Relaxed surfaces of HfZrN2 (P4/mmm)

Miller indices refer to the conventional cell with roughly a = 3.2 Å, c = 4.6 Å. A slab's termination, or an adsorbate's site, needn't be the most stable one. Unless it was free, the lattice is the bulk crystal's, which may come from another functional.

A (110) slab (7 Hf, 14 N and 7 Zr atoms), relaxed in r2SCAN:
28
Lattice="4.5558 0 0 0 4.556 0 0 0 28.6674" pbc="T T F"
N 0 2.278 7.419
N 2.278 0 7.473
Hf 0 0 7.633
Zr 2.278 2.278 7.606
N 0 0 9.769
Hf 2.278 0 9.809
Zr 0 2.278 9.797
N 2.278 2.278 9.766
Hf 0 0 12.045
N 2.278 0 12.077
N 0 2.278 12.072
Zr 2.278 2.278 12.051
N 0 0 14.334
Hf 2.278 0 14.334
Zr 0 2.278 14.334
N 2.278 2.278 14.334
Hf 0 0 16.622
N 2.278 0 16.59
N 0 2.278 16.595
Zr 2.278 2.278 16.616
N 0 0 18.898
Hf 2.278 0 18.858
Zr 0 2.278 18.87
N 2.278 2.278 18.901
Hf 0 0 21.034
Zr 2.278 2.278 21.061
N 2.278 0 21.194
N 0 2.278 21.248

A (001) slab (3 Hf, 6 N and 3 Zr atoms), relaxed in r2SCAN with the first 4 atoms held:
12
Lattice="3.2214 0 0 0 3.2214 0 0 0 26.39" pbc="T T F"
Hf 0 0 12.056
N 1.611 1.611 12.056
N 0 0 14.334
Zr 1.611 1.611 14.334
N 1.611 1.611 7.43
Hf 0 0 7.638
N 0 0 9.769
Zr 1.611 1.611 9.803
Hf 0 0 16.584
N 1.611 1.611 16.621
Zr 1.611 1.611 18.772
N 0 0 18.925

A (210) slab (16 Hf, 32 N and 16 Zr atoms), relaxed in r2SCAN:
64
Lattice="4.556 0 0 0 14.4067 0 0 0 26.5254" pbc="T T F"
N 0 13.88 7.574
Zr 2.278 13.871 7.644
N 2.278 1.488 8.189
N 2.278 8.754 8.195
Hf 0 8.724 8.348
Hf 0 1.462 8.419
N 0 3.615 8.949
N 0 10.722 8.936
Zr 2.278 10.744 8.998
Zr 2.278 3.556 9.1
Hf 0 12.863 9.547
N 2.278 12.995 9.588
Hf 0 5.643 9.696
N 2.278 5.692 9.651
Zr 2.278 7.783 10.226
N 0 7.926 10.332
N 0 0.709 10.401
Zr 2.278 0.714 10.429
Hf 0 10.082 11.117
N 2.278 10.07 11.071
Hf 0 2.903 11.201
N 2.278 2.872 11.154
Zr 2.278 12.286 11.744
N 0 5.058 11.826
N 0 12.25 11.821
Zr 2.278 5.03 11.872
Hf 0 7.214 12.445
Hf 0 0.007 12.535
N 2.278 7.214 12.472
N 2.278 14.389 12.615
N 0 9.376 13.229
Zr 2.278 9.356 13.239
N 0 2.15 13.296
Zr 2.278 2.169 13.286
N 2.278 11.543 13.911
Hf 0 11.519 13.99
Hf 0 4.312 14.081
N 2.278 4.312 14.053
N 0 6.467 14.7
Zr 2.278 6.495 14.654
N 0 13.682 14.705
Zr 2.278 13.646 14.781
Hf 0 8.622 15.324
Hf 0 1.443 15.408
N 2.278 8.653 15.371
N 2.278 1.456 15.454
N 0 10.817 16.125
Zr 2.278 10.812 16.096
N 0 3.599 16.193
Zr 2.278 3.743 16.299
Hf 0 5.882 16.829
N 2.278 5.833 16.874
N 2.278 12.937 16.938
Hf 0 13.069 16.979
Zr 2.278 7.97 17.425
Zr 2.278 0.781 17.528
N 0 0.803 17.589
N 0 7.911 17.576
Hf 0 10.064 18.106
Hf 0 2.801 18.177
N 2.278 2.772 18.331
N 2.278 10.038 18.336
Zr 2.278 12.061 18.882
N 0 12.052 18.952
